Relaxed structures: bilayer VS2Cl2

The layers stand free in vacuum.

One layer alone (4 Cl, 4 S and 2 V atoms), relaxed in r2SCAN+rVV10:
10
Lattice="6.1459 0 0 -3.073 5.5965 0 0 0 25.92" pbc="T T F"
S 2.533 0 14.143
Cl 0.543 2.389 14.579
Cl 3.616 3.207 14.579
S 4.138 0 15.3
V 2.457 1.612 16.001
V -0.616 3.984 16.001
S 0.776 0 16.703
Cl 4.371 2.39 17.422
Cl 1.298 3.207 17.422
S 2.381 0 17.86
